Relaxed structures from a DFT study of interstitial H in amorphous In-Ga-Zn oxide (In:Ga:Zn = 1:4:1)

They can include metastable forms and reference structures, such as a clean host or a free molecule. Learned potentials proposed many of the starting structures, and made any amorphous part.

A periodic cell (Ga48HIn12O102Zn12, charge +1), relaxed in HSE06:
175
Lattice="12.8856 0 0 0 12.8856 0 0 0 12.8856" pbc="T T T"
In 11.874 8.259 0.046
In 1.819 3.421 0.079
O 9.716 4.409 0.146
O 12.171 3.071 0.229
O 7.363 3.417 0.314
Ga 1.944 7.885 0.27
O 4.544 12.204 0.309
O 3.946 4.15 0.385
Ga 6.315 0.184 0.468
Ga 9.007 2.594 0.623
O 5.821 8.469 0.621
O 8.362 0.793 0.804
Ga 1.755 10.821 0.882
O 5.395 1.695 1.032
O 3.637 6.764 0.974
O 2.854 9.321 1.008
Ga 11.403 11.682 0.974
O 12.318 0.405 1.157
O 12.778 10.443 1.246
Ga 10.324 5.992 1.322
O 8.207 9.013 1.322
O 0.613 7.555 1.475
Ga 7.373 7.308 1.595
Zn 6.47 10.062 1.621
In 3.761 0.672 1.839
O 1.556 4.644 1.787
Ga 4.391 8.246 1.805
O 6.85 11.87 1.799
O 2.136 2.038 1.906
O 10.889 8.021 1.897
O 9.884 11.313 1.891
O 2.051 12.268 1.963
Ga 11.674 3.262 2.054
Zn 3.553 5.149 2.064
O 10.071 2.4 2.152
Ga 8.536 12.503 2.215
Ga 0.79 0.767 2.336
O 11.567 5.059 2.341
O 8.76 6.136 2.344
O 5.935 6.884 2.704
Zn 9.713 9.466 2.714
Zn 0.392 5.995 2.775
In 12.648 9.048 2.927
O 5.025 9.575 2.865
O 0.01 2.378 3.224
Ga 1.665 3.448 3.235
O 3.493 4.008 3.691
O 6.2 3.793 3.763
O 8.487 0.252 3.927
O 4.081 1.186 3.89
O 2.984 6.932 3.932
Zn 9.781 1.756 3.97
Ga 9.181 6.692 4.038
O 8.691 8.407 3.997
O 1.489 9.795 4.016
O 11.254 10.117 4.005
O 0.192 7.444 4.224
O 1.093 0.23 4.372
H 1.946 0.697 4.47
Ga 4.904 2.754 4.479
O 1.128 4.791 4.456
Ga 6.039 6.709 4.492
Ga 2.006 8.181 4.848
In 4.894 10.041 4.799
O 3.562 11.642 4.841
O 9.247 3.416 4.879
Ga 7.539 3.955 4.885
Ga 1.774 11.357 4.944
O 11.124 0.847 5.011
Ga 3.013 5.37 4.958
O 10.581 6.121 5.028
O 7.714 5.922 5.085
Ga 4.744 0.12 5.389
O 6.188 8.359 5.439
O 6.116 11.63 5.396
Ga 7.846 12.197 5.371
Ga 12.7 1.691 5.476
O 6.049 1.457 5.581
O 4.816 5.904 5.667
Ga 12.046 7.209 5.708
Zn 8.052 8.985 5.715
Ga 10.766 10.376 5.719
O 8.895 10.705 5.693
O 11.885 3.4 5.81
O 1.475 2.531 5.926
Ga 10.412 4.448 5.92
O 3.573 8.902 5.931
O 4.21 3.348 6.22
Ga 0.594 4.304 6.283
O 11.22 8.676 6.485
O 1.214 8.013 6.598
O 7.035 3.864 6.684
O 2.301 5.178 6.721
O 1.295 11.159 6.691
O 8.366 0.295 6.943
In 10.486 0.474 6.943
O 12.467 5.864 6.864
O 3.707 0.651 6.976
Ga 2.918 2.33 7.05
Ga 5.35 4.61 7.035
Ga 8.091 6.018 7.055
O 11.214 11.459 7.121
Zn 6.974 1.97 7.163
In 5.106 7.823 7.166
O 8.635 7.784 7.16
O 12.55 1.006 7.351
O 9.516 4.96 7.469
In 2.347 9.611 7.547
O 6.365 6.205 7.742
Ga 1.864 6.658 7.681
Ga 10.271 8.197 7.971
O 4.016 10.887 7.999
Zn 0.079 11.928 8.056
O 0.093 3.855 8.259
O 3.434 7.456 8.305
O 10.305 2.042 8.422
O 6.266 9.132 8.507
Ga 3.339 12.523 8.457
Ga 12.13 2.314 8.628
Ga 12.117 5.465 8.733
Ga 8.047 12.732 8.74
O 5.148 4.263 8.844
O 2.753 2.425 8.94
O 11.001 6.937 9.049
O 9.503 9.502 9.025
O 6.369 12.149 9.002
O 7.377 1.631 9.142
O 0.896 6.306 9.208
Ga 5.401 10.615 9.165
O 1.672 12.69 9.156
Ga 7.854 8.731 9.401
O 2.108 9.446 9.569
O 8.012 6.969 9.787
O 12.473 10.9 9.805
In 9.153 2.841 9.896
In 6.307 5.731 9.899
Zn 9.589 5.883 9.883
O 9.332 12.344 9.909
Ga 4.016 3.348 9.95
O 4.169 0.004 10.161
Ga 1.658 1.337 10.173
O 11.024 4.477 10.203
Zn 3.39 8.154 10.175
Ga 5.91 0.82 10.289
O 12.682 1.623 10.264
In 10.542 10.721 10.419
O 8.158 4.518 10.492
Ga 1.66 5.675 10.703
Ga 0.991 10.224 10.748
O 3.249 4.754 10.812
O 4.991 7.189 10.823
O 4.662 10.212 10.827
O 5.206 2.424 11.027
O 7.551 9.383 11.145
O 6.908 0.08 11.625
O 2.529 7.022 11.627
Ga 3.812 11.704 11.606
O 9.749 1.964 11.731
Zn 5.758 8.796 11.652
Zn 8.894 0.113 11.782
O 2.17 1.784 11.82
O 0.598 4.728 11.765
O 5.948 5.069 11.936
Ga 11.6 4.605 12.009
O 0.667 8.886 11.977
O 10.304 9.263 11.957
O 2.011 11.317 11.95
In 11.771 1.255 12.099
Ga 4.222 5.893 12.147
O 10.847 12.182 12.134
Ga 7.941 4.965 12.342
Ga 8.647 8.637 12.416
O 11.188 6.348 12.567
Ga 5.524 3.205 12.78
O 8.098 6.806 12.774

A periodic cell (Ga48HIn12O102Zn12, charge -1), relaxed in r2SCAN:
175
Lattice="12.8856 0 0 0 12.8856 0 0 0 12.8856" pbc="T T T"
In 1.796 3.327 0.148
In 11.868 8.257 0.107
O 12.173 3.059 0.234
O 9.699 4.38 0.156
O 7.345 3.387 0.341
Ga 1.939 7.84 0.273
O 3.926 4.119 0.385
O 4.529 12.106 0.388
Ga 6.288 0.123 0.538
Ga 8.997 2.549 0.601
O 5.802 8.453 0.64
O 8.324 0.758 0.817
Ga 1.767 10.791 0.932
O 3.632 6.721 0.983
O 2.853 9.277 1.021
Ga 11.425 11.708 0.997
O 5.367 1.648 1.057
O 12.357 0.409 1.196
O 12.773 10.423 1.244
Ga 10.29 5.885 1.304
O 8.209 9.017 1.292
O 0.614 7.52 1.49
Ga 7.37 7.313 1.582
Zn 6.45 10.046 1.627
O 1.538 4.596 1.825
In 3.745 0.623 1.925
Ga 4.379 8.193 1.855
O 9.889 11.334 1.903
O 6.839 11.841 1.9
O 2.113 1.98 2.011
O 10.9 8.079 1.971
O 2.068 12.201 2.044
O 10.059 2.351 2.144
Ga 11.67 3.221 2.073
Zn 3.531 5.107 2.067
O 8.765 6.152 2.345
Ga 8.533 12.509 2.26
O 11.55 5.026 2.36
Ga 0.764 0.676 2.526
O 5.918 6.888 2.686
Zn 9.709 9.521 2.719
Zn 0.376 5.974 2.787
O 5.006 9.564 2.882
In 12.647 9.082 2.97
O 12.854 2.4 3.279
Ga 1.658 3.402 3.304
O 6.22 3.804 3.648
O 3.506 4.011 3.709
O 4.286 1.191 3.894
O 3.001 6.969 3.889
O 8.465 0.285 3.958
Zn 9.777 1.78 4.006
Ga 9.252 6.784 4.008
O 8.659 8.472 3.97
O 1.499 9.854 4.031
O 11.241 10.152 4.043
O 0.231 7.45 4.22
O 0.783 0.141 4.348
Ga 4.985 2.785 4.501
O 1.127 4.812 4.469
Ga 6.038 6.785 4.48
Ga 7.578 4.077 4.725
O 9.281 3.52 4.779
Ga 2.019 8.227 4.82
In 4.855 10.105 4.81
Ga 3.005 5.401 4.94
Ga 1.73 11.521 4.902
O 3.558 11.721 4.864
O 7.737 6.025 4.986
O 10.655 6.174 4.97
O 11.032 0.869 5.104
Ga 4.812 0.176 5.435
Ga 12.761 1.548 5.415
O 6.173 8.42 5.436
O 6.133 11.66 5.435
Ga 7.872 12.224 5.425
O 4.806 5.956 5.645
O 6.144 1.541 5.704
Ga 12.116 7.23 5.738
Zn 8.047 8.997 5.726
O 8.9 10.706 5.721
O 11.897 3.352 5.828
Ga 10.777 10.398 5.766
O 1.513 2.53 5.902
Ga 10.48 4.487 5.865
O 3.546 8.903 5.923
O 4.22 3.362 6.215
Ga 0.607 4.245 6.295
O 7.035 4.103 6.517
O 11.207 8.665 6.491
O 1.175 8.003 6.583
O 2.327 5.179 6.721
O 1.312 11.197 6.684
O 12.491 5.838 6.873
O 8.392 0.248 7.017
O 3.768 0.649 7.019
Ga 2.939 2.309 7.044
Ga 5.325 4.642 7.023
Ga 8.037 5.94 6.987
In 10.524 0.48 7.057
O 8.578 7.745 7.141
In 5.067 7.824 7.149
Zn 7.242 2.158 7.167
O 11.226 11.431 7.201
O 12.674 0.965 7.341
O 9.598 5.071 7.394
In 2.295 9.614 7.538
Ga 1.834 6.645 7.676
O 6.324 6.229 7.768
H 8.53 2.941 7.934
Ga 10.227 8.127 7.943
O 4.001 10.827 8
Zn 0.114 11.927 8.067
O 0.155 3.831 8.274
O 3.398 7.453 8.309
O 6.232 9.054 8.524
Ga 3.364 12.48 8.459
O 10.535 1.758 8.723
Ga 12.299 2.237 8.681
Ga 12.123 5.435 8.747
O 5.25 4.161 8.823
Ga 7.969 12.633 8.768
O 2.793 2.382 8.958
O 9.486 9.469 8.99
O 6.313 12.006 9.032
O 11.01 6.932 9.055
O 0.895 6.298 9.226
Ga 5.35 10.507 9.203
O 1.708 12.636 9.198
O 7.272 1.445 9.319
Ga 7.846 8.693 9.381
O 2.079 9.421 9.576
In 9.021 2.734 9.755
O 8.041 6.947 9.816
O 12.48 10.906 9.825
Ga 4.08 3.301 9.944
In 6.329 5.703 9.899
Zn 9.597 5.819 9.851
O 9.242 12.235 9.968
O 11.095 4.511 10.203
Zn 3.378 8.141 10.184
O 4.135 12.836 10.22
Ga 1.793 1.257 10.265
Ga 5.877 0.724 10.375
O 12.848 1.64 10.365
In 10.535 10.681 10.401
O 8.173 4.492 10.506
O 3.318 4.754 10.742
Ga 1.699 5.618 10.683
O 4.993 7.165 10.816
Ga 0.981 10.203 10.775
O 4.593 10.122 10.866
O 5.207 2.376 11.08
O 7.53 9.361 11.129
O 2.538 6.984 11.627
O 9.697 1.937 11.715
Zn 5.76 8.746 11.669
Ga 3.804 11.643 11.667
O 6.847 12.795 11.702
Zn 8.844 0.077 11.785
O 0.658 4.683 11.783
O 2.346 1.731 11.896
O 5.946 5.04 11.947
O 10.307 9.219 11.943
Ga 11.656 4.598 11.995
O 0.66 8.838 11.978
O 1.992 11.293 11.991
In 11.736 1.241 12.088
Ga 4.223 5.862 12.145
O 10.848 12.164 12.15
Ga 7.927 4.927 12.335
Ga 8.641 8.608 12.387
O 11.216 6.319 12.612
Ga 5.504 3.158 12.812
O 8.086 6.781 12.768

A periodic cell (Ga48HIn12O102Zn12, charge -1), relaxed in HSE06:
175
Lattice="12.8856 0 0 0 12.8856 0 0 0 12.8856" pbc="T T T"
In 11.855 8.229 0.141
O 12.149 3.063 0.207
In 1.831 3.331 0.15
O 9.645 4.347 0.153
O 7.318 3.37 0.322
Ga 1.925 7.844 0.27
O 3.94 4.118 0.378
O 4.516 12.101 0.385
Ga 6.274 0.102 0.539
Ga 8.971 2.533 0.596
O 5.807 8.465 0.636
O 8.307 0.753 0.819
Ga 1.775 10.801 0.935
O 5.352 1.627 1.043
O 3.655 6.72 0.973
O 2.845 9.271 1.024
Ga 11.439 11.722 1.008
O 12.362 0.428 1.194
Ga 10.253 5.754 1.292
O 8.217 9.002 1.292
O 12.799 10.458 1.266
O 0.618 7.51 1.49
Ga 7.383 7.307 1.58
Zn 6.47 10.03 1.654
O 1.547 4.592 1.813
Ga 4.378 8.212 1.825
In 3.746 0.626 1.932
O 9.9 11.365 1.916
O 6.845 11.832 1.895
O 2.123 1.982 2.006
O 10.953 8.193 2.008
O 2.08 12.215 2.038
O 10.053 2.34 2.131
Ga 11.675 3.185 2.055
Zn 3.54 5.107 2.06
O 8.797 6.176 2.346
Ga 8.526 12.517 2.263
O 11.544 4.987 2.36
Ga 0.772 0.68 2.527
O 5.944 6.889 2.685
Zn 9.729 9.56 2.744
Zn 0.363 5.978 2.784
O 5.011 9.545 2.893
In 12.653 9.123 2.992
O 12.867 2.398 3.262
Ga 1.659 3.41 3.29
O 6.226 3.781 3.648
O 3.504 4.014 3.708
O 4.293 1.186 3.892
O 2.995 6.975 3.911
O 8.463 0.277 3.965
Zn 9.766 1.784 4.006
Ga 9.266 6.803 4.009
O 8.68 8.487 3.978
O 1.505 9.864 4.047
O 11.267 10.204 4.077
O 0.228 7.473 4.225
O 0.783 0.148 4.352
Ga 4.987 2.779 4.505
O 1.129 4.809 4.458
Ga 6.04 6.801 4.477
Ga 7.573 4.094 4.721
O 9.271 3.529 4.771
Ga 2.018 8.236 4.828
In 4.843 10.111 4.804
Ga 3.003 5.402 4.933
Ga 1.726 11.53 4.92
O 3.553 11.722 4.877
O 7.74 6.036 4.976
O 10.658 6.179 4.974
O 11.026 0.898 5.122
Ga 4.808 0.175 5.439
Ga 12.759 1.554 5.429
O 6.166 8.427 5.436
O 6.127 11.659 5.424
Ga 7.867 12.22 5.432
O 4.814 5.958 5.633
O 6.133 1.536 5.709
Ga 12.115 7.237 5.736
Zn 8.043 9 5.727
O 8.897 10.71 5.735
O 11.896 3.371 5.817
Ga 10.774 10.408 5.786
O 1.503 2.534 5.921
Ga 10.47 4.488 5.854
O 3.555 8.918 5.933
O 4.222 3.363 6.213
Ga 0.605 4.254 6.285
O 7.03 4.111 6.505
O 11.206 8.668 6.494
O 1.192 8.018 6.589
O 2.326 5.188 6.706
O 1.312 11.197 6.698
O 12.52 5.859 6.872
O 8.393 0.234 7.029
O 3.763 0.654 7.025
Ga 2.94 2.314 7.043
Ga 5.326 4.65 7.01
Ga 8.03 5.949 6.976
In 10.517 0.488 7.06
O 8.579 7.748 7.139
In 5.069 7.83 7.144
Zn 7.237 2.155 7.161
O 11.217 11.45 7.212
O 12.652 0.977 7.351
O 9.584 5.072 7.378
In 2.299 9.62 7.541
Ga 1.839 6.65 7.666
O 6.32 6.236 7.755
H 8.511 2.955 7.943
Ga 10.225 8.125 7.94
O 3.988 10.835 8.022
Zn 0.109 11.932 8.078
O 0.136 3.834 8.261
O 3.406 7.455 8.297
O 6.232 9.052 8.525
Ga 3.359 12.491 8.468
O 10.508 1.773 8.716
Ga 12.27 2.253 8.681
Ga 12.143 5.448 8.743
O 5.246 4.179 8.814
Ga 7.976 12.615 8.777
O 2.799 2.398 8.956
O 11.009 6.921 9.034
O 9.489 9.449 9.005
O 6.322 11.993 9.038
O 0.919 6.286 9.223
Ga 5.349 10.505 9.199
O 1.706 12.666 9.198
O 7.274 1.418 9.335
Ga 7.846 8.676 9.38
O 2.06 9.41 9.57
In 8.981 2.703 9.762
Zn 9.598 5.788 9.81
O 8.037 6.925 9.793
O 12.473 10.896 9.847
Ga 4.088 3.311 9.938
In 6.325 5.708 9.883
O 9.238 12.199 9.979
Ga 1.771 1.289 10.25
O 11.134 4.537 10.21
Zn 3.381 8.14 10.172
O 4.143 12.818 10.221
Ga 5.876 0.706 10.382
O 12.825 1.648 10.361
In 10.536 10.657 10.415
O 8.181 4.478 10.493
O 3.334 4.763 10.743
Ga 1.721 5.628 10.686
O 4.998 7.161 10.811
Ga 0.969 10.175 10.784
O 4.594 10.113 10.858
O 5.204 2.367 11.065
O 7.54 9.329 11.128
O 2.544 6.997 11.629
O 9.681 1.919 11.711
Zn 5.764 8.742 11.664
Ga 3.803 11.628 11.664
O 6.839 12.781 11.71
Zn 8.839 0.058 11.79
O 0.699 4.687 11.794
O 2.333 1.756 11.874
O 5.946 5.034 11.915
O 10.311 9.186 11.942
Ga 11.714 4.607 11.978
O 0.63 8.825 11.995
O 1.999 11.263 11.988
In 11.718 1.242 12.08
Ga 4.238 5.868 12.138
O 10.857 12.165 12.161
Ga 7.899 4.91 12.315
Ga 8.645 8.588 12.392
O 11.216 6.282 12.664
Ga 5.492 3.134 12.799
O 8.077 6.762 12.77

A periodic cell (Ga48HIn12O102Zn12, charge -1), relaxed in r2SCAN:
175
Lattice="12.8856 0 0 0 12.8856 0 0 0 12.8856" pbc="T T T"
In 11.858 8.285 0.013
In 1.802 3.419 0.124
Ga 6.253 0.171 0.235
O 9.772 4.432 0.175
O 4.515 12.184 0.213
O 12.235 3.094 0.292
O 7.412 3.38 0.331
Ga 1.943 7.855 0.257
O 3.958 4.095 0.474
Ga 9.1 2.572 0.573
O 8.467 0.764 0.658
O 5.801 8.377 0.663
Ga 1.781 10.793 0.875
O 5.43 1.654 1.006
O 3.605 6.709 1.006
O 2.857 9.276 1.011
Ga 11.444 11.702 0.969
O 12.793 10.395 1.213
O 12.336 0.41 1.277
Ga 10.269 6.075 1.304
O 0.582 7.531 1.446
O 8.162 9.014 1.396
O 6.869 11.844 1.531
Zn 6.396 10.058 1.581
Ga 7.342 7.287 1.658
In 3.766 0.663 1.804
O 10.82 7.949 1.82
O 9.893 11.257 1.815
O 1.582 4.625 1.862
Ga 4.377 8.154 1.887
O 2.116 2.011 1.962
O 2.112 12.216 1.954
Ga 11.679 3.281 2.099
Zn 3.553 5.104 2.118
Ga 8.528 12.459 2.073
O 10.057 2.449 2.173
O 11.582 5.115 2.232
O 8.698 6.048 2.36
Ga 0.818 0.673 2.488
Zn 9.691 9.414 2.735
Zn 0.4 5.985 2.782
O 5.904 6.815 2.776
In 12.686 9.054 2.915
O 5.006 9.565 2.85
O 12.877 2.432 3.292
Ga 1.665 3.409 3.319
O 8.401 0.202 3.801
O 4.189 1.204 3.797
O 3.493 4.006 3.796
Zn 9.697 1.698 3.921
O 2.992 6.963 3.923
O 8.725 8.264 4.004
O 1.484 9.816 4.028
O 11.212 10.044 3.952
O 6.179 3.94 4.092
Ga 9.127 6.519 4.085
O 0.172 7.442 4.22
O 0.836 0.128 4.294
O 1.11 4.851 4.461
Ga 4.868 2.763 4.554
Ga 6.084 6.483 4.559
In 4.92 9.985 4.81
O 3.564 11.6 4.756
O 11.06 0.833 4.925
Ga 2.002 8.216 4.862
Ga 1.737 11.493 4.872
O 9.189 3.271 4.998
Ga 2.979 5.422 4.991
O 10.588 5.989 5.014
Ga 4.721 0.078 5.25
Ga 12.757 1.565 5.271
Ga 7.478 3.692 5.295
O 7.751 5.8 5.253
O 6.128 11.613 5.306
Ga 7.866 12.188 5.342
O 6.217 8.256 5.428
O 5.985 1.433 5.628
O 8.886 10.642 5.557
Ga 11.977 7.167 5.671
Zn 8.06 8.92 5.683
Ga 10.753 10.364 5.674
O 1.486 2.571 5.819
O 11.903 3.33 5.804
O 4.787 5.883 5.788
O 3.602 8.856 5.934
Ga 10.403 4.314 5.962
Ga 0.568 4.298 6.265
O 4.237 3.255 6.415
O 11.229 8.67 6.47
O 1.234 8.012 6.612
O 2.292 5.17 6.737
O 1.369 11.184 6.662
O 8.443 0.202 6.892
In 10.513 0.521 6.875
O 3.601 0.609 6.899
O 12.464 5.886 6.869
O 6.926 3.644 7.041
Ga 2.791 2.284 7.056
O 11.214 11.454 7.058
O 12.662 0.94 7.196
Ga 5.345 4.631 7.174
Ga 8.223 6.058 7.18
In 5.153 7.788 7.188
O 8.701 7.826 7.192
Zn 5.688 1.78 7.509
O 9.583 4.901 7.519
In 2.38 9.613 7.522
Ga 1.877 6.657 7.704
O 6.479 6.202 7.814
O 4.083 10.87 7.949
Ga 10.321 8.271 8.021
Zn 0.072 11.882 7.974
O 0.153 3.894 8.232
O 10.446 2.165 8.254
O 3.463 7.437 8.325
Ga 12.266 2.28 8.426
Ga 3.289 12.465 8.396
H 7.643 2.377 8.458
O 6.297 9.101 8.539
Ga 12.087 5.487 8.718
Ga 8.109 12.835 8.685
O 2.643 2.416 8.973
O 4.956 4.554 8.973
O 6.498 12.096 8.954
O 11.036 7.001 9.107
O 9.531 9.59 9.052
Ga 5.461 10.635 9.146
O 1.626 12.62 9.128
O 7.919 1.834 9.225
O 0.888 6.315 9.227
Ga 7.893 8.821 9.462
O 2.167 9.453 9.558
O 12.473 10.776 9.691
In 9.557 3.102 9.887
Ga 3.945 3.393 9.928
O 8.149 7.077 9.884
O 9.369 12.424 9.917
Ga 5.703 1.017 9.965
In 6.449 5.779 9.968
Ga 1.593 1.271 10.15
O 12.632 1.586 10.099
O 4.074 12.813 10.116
Zn 3.471 8.179 10.17
O 11.125 4.566 10.26
Zn 9.813 6.251 10.467
In 10.574 10.822 10.461
O 8.282 4.637 10.575
Ga 0.975 10.175 10.701
Ga 1.612 5.722 10.753
O 4.677 10.153 10.794
O 5.036 7.16 10.857
O 3.078 4.625 10.989
O 4.995 2.455 11.104
O 7.527 9.45 11.22
O 6.819 0.38 11.4
Ga 3.772 11.637 11.533
Zn 8.825 0.364 11.6
O 2.597 7.041 11.61
O 9.953 2.04 11.728
Zn 5.757 8.775 11.698
O 1.627 1.625 11.943
O 0.665 8.8 11.906
O 1.98 11.253 11.928
O 0.573 4.926 11.967
O 5.952 5.044 11.995
O 10.273 9.315 11.977
In 12.061 1.246 12.114
Ga 11.614 4.619 12.117
O 11.12 12.184 12.085
Ga 4.215 5.852 12.171
O 10.986 6.44 12.348
Ga 7.954 4.954 12.404
Ga 8.627 8.692 12.486
Ga 5.541 3.182 12.782
O 8.112 6.818 12.827

A periodic cell (Ga48HIn12O102Zn12, charge -1), relaxed in HSE06:
175
Lattice="12.8856 0 0 0 12.8856 0 0 0 12.8856" pbc="T T T"
In 11.854 8.273 0.019
In 1.799 3.41 0.131
Ga 6.242 0.174 0.243
O 9.765 4.429 0.17
O 4.51 12.19 0.22
O 12.222 3.088 0.283
O 7.407 3.384 0.324
Ga 1.935 7.866 0.261
O 3.95 4.102 0.451
Ga 9.093 2.577 0.576
O 8.466 0.772 0.666
O 5.81 8.403 0.657
Ga 1.779 10.801 0.879
O 5.414 1.657 0.996
O 3.622 6.716 1.001
O 2.853 9.28 1.017
Ga 11.453 11.707 0.977
O 12.803 10.407 1.238
O 12.348 0.413 1.273
Ga 10.285 6.063 1.304
O 8.171 9.011 1.391
O 0.586 7.54 1.455
O 6.88 11.848 1.522
Zn 6.411 10.061 1.602
Ga 7.359 7.29 1.66
In 3.763 0.671 1.806
O 10.832 7.947 1.819
O 9.903 11.273 1.828
O 1.586 4.622 1.853
Ga 4.382 8.179 1.853
O 2.117 12.227 1.948
O 2.119 2.011 1.964
Ga 11.681 3.271 2.092
Zn 3.557 5.1 2.105
Ga 8.531 12.466 2.075
O 10.06 2.445 2.168
O 11.588 5.102 2.232
O 8.716 6.057 2.351
Ga 0.821 0.676 2.492
Zn 9.703 9.409 2.734
Zn 0.399 5.984 2.787
O 5.926 6.831 2.775
In 12.696 9.057 2.922
O 5.012 9.554 2.861
O 12.884 2.434 3.284
Ga 1.666 3.414 3.31
O 8.404 0.193 3.807
O 4.195 1.189 3.791
O 3.491 4.002 3.79
Zn 9.686 1.707 3.923
O 6.191 3.873 4.043
O 2.984 6.964 3.953
O 8.708 8.263 3.995
O 1.48 9.816 4.046
O 11.219 10.026 3.961
Ga 9.123 6.525 4.076
O 0.169 7.45 4.229
O 0.829 0.129 4.297
O 1.115 4.842 4.457
Ga 4.872 2.744 4.551
Ga 6.08 6.549 4.561
In 4.903 9.993 4.808
O 3.553 11.599 4.774
O 11.054 0.859 4.94
Ga 1.998 8.217 4.878
Ga 1.727 11.495 4.885
O 9.187 3.299 4.974
Ga 2.984 5.413 4.988
O 10.581 6.002 5.006
O 7.733 5.814 5.229
Ga 4.715 0.072 5.254
Ga 12.754 1.572 5.28
Ga 7.476 3.717 5.259
O 6.124 11.606 5.294
Ga 7.862 12.181 5.347
O 6.208 8.28 5.444
O 5.965 1.415 5.638
O 8.889 10.64 5.553
Ga 11.967 7.167 5.667
Zn 8.066 8.919 5.682
Ga 10.751 10.361 5.677
O 1.475 2.572 5.842
O 11.901 3.343 5.8
O 4.802 5.881 5.768
Ga 10.4 4.324 5.944
O 3.611 8.87 5.952
Ga 0.567 4.301 6.259
O 4.234 3.261 6.404
O 11.22 8.664 6.474
O 1.25 8.023 6.626
O 2.289 5.179 6.727
O 1.362 11.176 6.67
O 8.454 0.172 6.906
In 10.511 0.523 6.876
O 3.591 0.613 6.909
O 12.471 5.894 6.862
O 6.931 3.665 7
O 11.215 11.464 7.043
Ga 2.796 2.29 7.058
O 12.646 0.946 7.204
Ga 5.352 4.634 7.154
Ga 8.204 6.053 7.157
In 5.154 7.795 7.198
O 8.697 7.816 7.189
Zn 5.687 1.781 7.512
O 9.572 4.912 7.488
In 2.381 9.624 7.527
Ga 1.883 6.659 7.703
O 6.472 6.211 7.807
Ga 10.313 8.256 8.02
O 4.066 10.879 7.977
Zn 0.071 11.886 7.977
O 0.136 3.894 8.223
O 10.442 2.149 8.275
O 3.472 7.428 8.323
Ga 12.257 2.282 8.433
Ga 3.292 12.482 8.414
H 7.658 2.359 8.465
O 6.293 9.103 8.547
Ga 12.099 5.487 8.709
Ga 8.108 12.822 8.699
O 2.649 2.43 8.976
O 4.99 4.536 8.956
O 6.501 12.083 8.965
O 11.03 6.982 9.095
O 9.538 9.565 9.067
O 1.629 12.644 9.135
O 7.936 1.821 9.227
O 0.897 6.301 9.224
Ga 5.456 10.636 9.153
Ga 7.891 8.812 9.463
O 2.146 9.436 9.552
O 12.47 10.785 9.712
In 9.559 3.083 9.907
Ga 3.96 3.402 9.92
O 8.126 7.067 9.883
O 9.35 12.389 9.94
Ga 5.696 1.018 9.977
In 6.439 5.776 9.963
O 12.634 1.606 10.111
O 4.076 12.81 10.131
Ga 1.592 1.293 10.151
Zn 3.457 8.166 10.167
O 11.12 4.556 10.26
Zn 9.79 6.207 10.414
In 10.576 10.811 10.474
O 8.288 4.63 10.57
Ga 0.974 10.17 10.705
Ga 1.619 5.717 10.754
O 4.674 10.152 10.797
O 5.027 7.153 10.859
O 3.112 4.663 10.954
O 4.994 2.464 11.104
O 7.534 9.434 11.218
O 6.807 0.383 11.41
Ga 3.777 11.633 11.541
Zn 8.81 0.36 11.608
O 2.577 7.045 11.621
O 9.947 2.031 11.733
Zn 5.76 8.768 11.687
O 1.635 1.643 11.939
O 0.586 4.881 11.94
O 0.651 8.815 11.927
O 1.989 11.238 11.931
O 5.957 5.047 11.984
O 10.276 9.304 11.981
In 12.052 1.242 12.114
Ga 11.62 4.613 12.11
O 11.136 12.18 12.092
Ga 4.216 5.851 12.163
Ga 7.954 4.954 12.398
O 11.014 6.423 12.374
Ga 8.629 8.682 12.485
Ga 5.538 3.186 12.776
O 8.109 6.816 12.827
